Relaxed point defects in AgZnInTe3 (Cm)

Each is one defect in a periodic cell, named by the atoms that it adds and removes. Nearby atoms may have rearranged, and its site needn't be the most stable one. Unless it was free, the lattice is the bulk crystal's, which may come from another functional.

Sb in place of one Te atom (Ag8In8SbTe23Zn8, charge +1), relaxed in r2SCAN+rVV10:
48
Lattice="2.7289 8.8999 -5.7521 2.7289 -8.8999 -5.7521 -12.0941 0 -5.7163" pbc="T T T"
In -5.924 -2.237 -13.48
In -5.922 2.226 -13.483
Te -6.588 -4.474 -11.859
Te 0.82 -2.197 -11.856
Te -6.595 -0.003 -11.867
Te 0.818 2.206 -11.852
Te -6.588 4.462 -11.859
Ag -9.336 -4.447 -11.502
Ag -1.93 -2.317 -11.466
Ag -9.334 0.001 -11.488
Ag -1.935 2.315 -11.47
Ag -9.338 4.445 -11.503
Te -2.691 -4.62 -10.056
Te -2.678 -0.001 -10.11
Te -2.691 4.62 -10.059
Zn -5.262 -4.506 -9.556
Zn 2.171 -2.217 -9.566
Zn -5.229 -0.001 -9.591
Zn 2.174 2.225 -9.564
Zn -5.262 4.502 -9.555
Te 1.549 -4.451 -8.259
Te -5.878 -2.232 -8.285
Te -5.876 2.227 -8.28
Te 1.555 4.468 -8.265
Te -5.894 -6.688 -8.196
Te 1.557 0.004 -8.246
Te -5.896 6.679 -8.19
In -1.193 0.006 -7.779
In -1.183 -4.492 -7.703
In -8.636 -2.214 -7.728
In -8.635 2.202 -7.726
In -1.177 4.503 -7.708
Te -1.848 -2.215 -6.136
Te -9.342 -0.006 -6.094
Te -1.845 2.23 -6.138
Ag -4.595 -2.188 -5.859
Ag -4.59 2.188 -5.855
Sb -5.471 -0.001 -4.454
Te 1.985 -6.667 -4.358
Te 1.996 -2.224 -4.355
Te 1.995 2.225 -4.353
Te 1.984 6.666 -4.357
Zn -0.54 -2.182 -3.79
Zn -7.964 -0.006 -3.783
Zn -0.544 2.207 -3.788
Te -1.222 0.01 -2.474
In -4.015 0.007 -2.075
Ag 0.008 -0.001 -0.019

Sb in place of one Te atom (Ag8In8SbTe23Zn8, charge +3), relaxed in r2SCAN+rVV10:
48
Lattice="2.7289 8.8999 -5.7521 2.7289 -8.8999 -5.7521 -12.0941 0 -5.7163" pbc="T T T"
Ag -6.516 0.007 -16.91
Zn -3.159 0.001 -15.31
In -5.926 -2.221 -13.473
In -5.929 2.224 -13.473
In 1.73 -0.003 -12.695
Te -6.586 -4.429 -11.842
Te -6.578 0 -11.849
Te -6.584 4.431 -11.838
Te 0.69 -2.36 -11.7
Te 0.688 2.351 -11.698
Ag -9.307 -4.419 -11.469
Ag -2.083 -2.3 -11.46
Ag -9.304 -0.002 -11.511
Ag -2.086 2.28 -11.467
Ag -9.306 4.419 -11.466
Te -2.711 -4.618 -10.11
Te -2.71 -0.008 -10.1
Te -2.706 4.604 -10.118
Zn -5.24 -4.422 -9.555
Zn -5.236 0.003 -9.558
Zn -5.234 4.433 -9.554
Zn 2.129 -2.287 -9.477
Zn 2.12 2.288 -9.471
Te -5.888 -6.664 -8.243
Te 1.569 -4.53 -8.2
Te -5.846 -2.207 -8.202
Te 1.577 -0.002 -8.249
Te -5.841 2.214 -8.202
Te 1.567 4.53 -8.196
Te -5.884 6.671 -8.238
In -1.183 -4.576 -7.803
In -8.608 -2.317 -7.767
In -1.169 -0.005 -7.808
In -8.606 2.313 -7.763
In -1.186 4.566 -7.808
Te -1.807 -2.299 -6.272
Te -9.383 -0.002 -6.279
Te -1.803 2.29 -6.27
Ag -4.534 -2.147 -5.808
Ag -4.528 2.148 -5.811
Te 1.967 -2.188 -4.371
Te 1.975 2.188 -4.371
Te 1.918 -6.609 -4.339
Te 1.927 6.615 -4.343
Te -4.242 0.004 -4.041
Zn -0.576 -2.295 -3.91
Zn -0.566 2.29 -3.907
Sb -1.57 -0.003 -2.938

Sb in place of one Te atom (Ag8In8SbTe23Zn8, charge +2, atomic moments summing to 0.7 μB), relaxed in r2SCAN+rVV10:
48
Lattice="2.7289 8.8999 -5.7521 2.7289 -8.8999 -5.7521 -12.0941 0 -5.7163" pbc="T T T"
Ag -6.546 0.004 -16.909
Zn -3.156 0 -15.298
In -5.936 -2.223 -13.473
In -5.937 2.221 -13.473
In 1.733 -0.001 -12.723
Te -6.583 -4.436 -11.84
Te -6.58 -0.001 -11.847
Te -6.583 4.434 -11.84
Te 0.701 -2.359 -11.716
Te 0.698 2.354 -11.713
Ag -9.302 -4.417 -11.471
Ag -2.067 -2.288 -11.451
Ag -9.309 -0.002 -11.519
Ag -2.072 2.278 -11.456
Ag -9.302 4.418 -11.468
Te -2.719 -4.601 -10.118
Te -2.713 -0.004 -10.094
Te -2.719 4.594 -10.122
Zn -5.244 -4.416 -9.546
Zn 2.123 -2.288 -9.482
Zn -5.242 0.002 -9.55
Zn 2.12 2.286 -9.479
Zn -5.243 4.423 -9.547
Te 1.569 -0.002 -8.258
Te -5.891 -6.662 -8.234
Te 1.573 -4.525 -8.205
Te -5.855 -2.202 -8.192
Te -5.851 2.205 -8.193
Te 1.571 4.522 -8.201
Te -5.888 6.665 -8.229
In -1.179 -4.569 -7.825
In -8.618 -2.304 -7.769
In -1.178 -0.003 -7.797
In -8.615 2.299 -7.765
In -1.182 4.562 -7.829
Te -1.79 -2.311 -6.267
Te -9.398 -0.002 -6.262
Te -1.786 2.304 -6.266
Ag -4.516 -2.154 -5.805
Ag -4.51 2.156 -5.807
Te 1.975 -2.192 -4.37
Te 1.984 2.192 -4.371
Te 1.924 -6.602 -4.338
Te 1.927 6.605 -4.34
Te -4.264 0.003 -4.048
Zn -0.573 -2.28 -3.896
Zn -0.562 2.274 -3.895
Sb -1.556 -0.002 -2.948

One Te vacancy (Ag10In10Te29Zn10), relaxed in r2SCAN+rVV10:
59
Lattice="-5.4579 0 11.5042 15.5984 -11.1248 -17.2743 15.5984 11.1248 -17.2743" pbc="T T T"
Ag 28.424 0 -28.792
Zn 25.193 -2.173 -26.998
Zn 25.193 2.173 -26.998
Te 24.575 0 -25.58
Te 21.158 -6.672 -23.324
Te 21.158 6.672 -23.324
Zn 22.475 -2.175 -21.113
Zn 22.475 2.175 -21.113
In 18.875 0 -20.101
Te 21.747 0 -19.798
In 19.08 -4.369 -19.276
In 19.08 4.369 -19.276
Te 18.466 -2.026 -17.866
Te 18.466 2.026 -17.866
Te 18.376 -6.631 -17.702
Te 18.376 6.631 -17.702
Ag 15.768 -2.221 -17.258
Ag 15.768 2.221 -17.258
Te 14.88 0 -15.855
Te 14.895 -8.885 -15.848
Te 14.905 -4.436 -15.832
Te 14.905 4.436 -15.832
Te 14.895 8.885 -15.848
In 16.372 -4.44 -13.479
In 16.358 0 -13.513
In 16.372 4.44 -13.479
Te 15.596 -2.199 -11.882
Te 15.596 2.199 -11.882
Ag 12.899 -6.455 -11.504
Ag 12.899 6.455 -11.504
Ag 12.762 -1.431 -10.979
Ag 12.762 1.431 -10.979
Te 12.189 -8.8 -10.158
Te 12.189 -4.127 -10.157
Te 12.189 4.127 -10.157
Te 12.189 8.8 -10.158
Zn 9.634 -4.455 -9.655
Zn 9.634 4.455 -9.655
Zn 9.027 0 -9.551
Te 8.977 -6.703 -8.359
Te 8.977 6.703 -8.359
Te 8.953 -2.245 -8.247
Te 8.953 2.245 -8.247
Te 5.5 0 -6.074
Ag 10.134 -6.657 -5.827
Ag 10.134 6.657 -5.827
Zn 6.876 0 -3.76
Zn 6.917 -4.382 -3.699
Zn 6.917 4.382 -3.699
Te 6.243 -6.673 -2.517
Te 6.243 6.673 -2.517
Te 6.319 -2.151 -2.274
Te 6.319 2.151 -2.274
In 3.53 -2.295 -2.049
In 3.53 2.295 -2.049
Te 2.785 0 -0.505
Ag 0.018 0 -0.012
In 0.711 -2.235 3.802
In 0.711 2.235 3.802
